Relaxed surfaces of CaAuP (P63/mmc)

Miller indices refer to the conventional cell with roughly a = 4.2 Å, c = 7.7 Å. A slab's termination, or an adsorbate's site, needn't be the most stable one. Unless it was free, the lattice is the bulk crystal's, which may come from another functional.

A (10-12) slab (10 Au, 10 Ca and 10 P atoms), relaxed in PBEsol:
30
Lattice="4.2271 0 0 0 10.7343 0 0 0 26.6207" pbc="T T F"
P 2.114 3.437 7.662
Au 0 8.612 7.688
Ca 0 5.428 7.885
Ca 2.114 0.279 8.104
P 2.114 7.873 8.146
Au 0 2.477 8.344
Au 2.114 6.344 10.083
P 0 0.836 10.192
Ca 2.114 3.207 10.571
Ca 0 8.54 10.724
P 0 5.569 11.039
Au 2.114 0.059 11.114
Au 0 3.857 12.777
P 2.114 9.214 12.975
Ca 0 0.747 13.31
Ca 2.114 6.114 13.31
P 2.114 3.013 13.645
Au 0 8.371 13.844
Au 2.114 1.434 15.506
P 0 6.659 15.582
Ca 0 3.688 15.897
Ca 2.114 9.021 16.05
P 0 0.658 16.428
Au 2.114 5.884 16.537
Au 0 9.751 18.276
Ca 2.114 1.215 18.516
P 2.114 4.355 18.474
Ca 0 6.8 18.736
Au 0 3.616 18.933
P 2.114 8.791 18.959

A (11-24) slab (16 Au, 16 Ca and 16 P atoms), relaxed in PBEsol:
48
Lattice="7.3215 0 0 0 11.5366 0 0 0 25.0868" pbc="T T F"
P 6.031 2.574 7.447
P 1.291 8.343 7.447
Ca 7.14 5.142 7.645
Ca 0.182 10.91 7.645
Au 1.002 2.206 7.81
Au 6.319 7.974 7.81
Au 5.015 0.812 8.766
Au 2.306 6.58 8.766
P 2.599 0.843 8.901
Ca 3.711 3.67 8.912
P 4.723 6.611 8.901
Ca 3.61 9.438 8.912
P 1.173 5.101 10.343
P 6.148 10.869 10.343
Au 6.041 5.156 10.417
Au 1.28 10.924 10.417
Ca 7.186 2.23 10.485
Ca 0.135 7.999 10.485
Ca 3.712 0.687 11.773
Au 2.385 3.546 11.755
Ca 3.61 6.455 11.773
Au 4.937 9.314 11.755
P 4.819 3.596 11.855
P 2.502 9.365 11.855
P 1.158 2.013 13.232
P 6.163 7.781 13.232
Au 6.046 2.063 13.332
Ca 0.051 4.922 13.314
Au 1.276 7.832 13.332
Ca 7.27 10.69 13.314
Ca 3.525 3.379 14.602
Ca 3.796 9.147 14.602
Au 2.381 0.454 14.67
P 4.834 0.509 14.744
Au 4.941 6.222 14.67
P 2.487 6.277 14.744
Ca 0.05 1.939 16.175
P 6.259 4.766 16.186
Ca 7.271 7.708 16.175
P 1.062 10.535 16.186
Au 1.355 4.797 16.321
Au 5.967 10.566 16.321
Au 4.663 3.404 17.277
Au 2.658 9.172 17.277
Ca 3.479 0.468 17.441
Ca 3.843 6.236 17.441
P 2.37 3.035 17.639
P 4.951 8.803 17.639

A (10-13) slab (20 Au, 20 Ca and 20 P atoms), relaxed in PBEsol:
60
Lattice="8.4541 0 0 2.1135 13.4993 0 0 0 25.6637" pbc="T T F"
Ca 8.446 0.595 7.561
Au 4.226 2.862 7.991
P 2.008 2.262 8.19
P 6.437 2.251 8.223
Au 8.45 3.535 8.688
Ca 2.311 5.349 8.728
Ca 6.149 5.358 8.731
P 2.095 8.465 8.942
P 6.367 8.484 8.971
Au 8.457 7.329 9.435
Au 4.229 7.48 9.463
Ca 8.461 10.387 9.539
Ca 4.234 10.458 9.528
Au 2.159 0.197 9.62
Au 6.291 0.178 9.646
P 2.112 12.572 10.143
P 6.332 12.738 10.446
P 8.457 5.169 10.65
Ca 4.231 2.169 10.855
Ca 8.449 1.978 11.024
P 4.236 5.386 10.965
Au 2.101 4.35 11.625
Au 6.367 4.377 11.651
Au 6.344 10.707 11.744
Ca 2.122 7.544 11.75
Ca 6.33 7.579 11.753
Au 2.117 10.693 11.753
P 4.225 9.777 12.627
P 8.459 9.755 12.608
Ca 4.227 12.803 12.832
Ca 8.454 12.803 12.832
P 2.116 2.331 13.037
P 6.336 2.353 13.056
Au 4.224 1.415 13.91
Au 8.45 1.4 13.92
Ca 8.465 4.529 13.911
Ca 4.218 4.563 13.913
Au 8.428 7.731 14.013
Au 4.24 7.758 14.039
Ca 6.345 10.13 14.639
P 2.104 6.722 14.699
Ca 2.109 9.938 14.809
P 6.338 6.939 15.014
P 2.122 12.869 15.218
P 6.342 13.035 15.52
Au 4.181 11.911 16.044
Au 8.503 11.93 16.018
Ca 2.107 1.649 16.135
Ca 6.333 1.72 16.125
Au 2.112 4.627 16.201
Au 6.338 4.779 16.229
P 4.246 3.643 16.722
P 8.428 3.624 16.693
Ca 8.646 6.749 16.933
Ca 4.029 6.759 16.935
Au 6.345 8.573 16.976
P 8.358 9.857 17.441
P 4.333 9.846 17.474
Au 2.115 9.245 17.673
Ca 6.349 11.512 18.103

A (10-11) slab (20 Au, 20 Ca and 20 P atoms), relaxed in PBEsol:
60
Lattice="8.4541 0 0 2.1135 8.6615 0 0 0 31.6086" pbc="T T F"
Ca 8.451 3.392 7.974
Au 2.152 1.065 8.094
Au 6.29 1.062 8.102
P 4.218 0.219 8.584
P 8.451 0.708 8.822
Ca 4.236 6.892 9.203
Ca 8.447 6.944 9.3
P 2.044 4.827 9.434
P 6.41 4.781 9.438
Au 4.222 4.219 10.42
Au 8.46 4.3 10.764
Ca 2.112 2.041 10.913
Ca 6.342 2.039 10.917
Au 6.325 8.382 11.013
Au 2.122 8.402 11.076
P 4.234 7.868 12.175
P 8.441 7.895 12.171
Ca 2.178 5.559 12.459
Ca 6.276 5.554 12.452
P 4.225 3.256 12.735
P 8.456 3.23 12.893
Au 2.152 2.745 13.911
Au 6.303 2.747 13.911
Ca 4.233 0.447 14.136
Ca 8.447 0.455 14.139
Au 4.225 6.838 14.417
Au 8.456 6.827 14.366
P 2.099 6.323 15.487
P 6.355 6.323 15.482
Ca 4.227 4.02 15.807
Ca 8.454 4.02 15.802
P 2.128 1.717 16.122
P 6.327 1.717 16.127
Au 4.225 1.213 17.243
Au 8.456 1.202 17.191
Ca 4.234 7.584 17.469
Ca 8.448 7.592 17.473
Au 2.075 5.295 17.698
Au 6.378 5.293 17.697
P 4.225 4.81 18.716
P 8.456 4.784 18.874
Ca 2.049 2.481 19.15
Ca 6.405 2.486 19.156
P 4.24 0.145 19.438
P 8.447 0.171 19.434
Au 4.219 8.299 20.533
Au 8.469 8.32 20.595
Ca 2.115 5.999 20.696
Ca 6.339 6 20.691
Au 4.221 3.74 20.845
Au 8.46 3.821 21.189
P 2.183 3.212 22.175
P 6.271 3.259 22.17
Ca 4.235 1.096 22.308
Ca 8.445 1.147 22.406
P 4.23 7.331 22.787
P 8.463 7.821 23.025
Au 2.075 6.974 23.515
Au 6.391 6.978 23.507
Ca 4.23 4.648 23.635
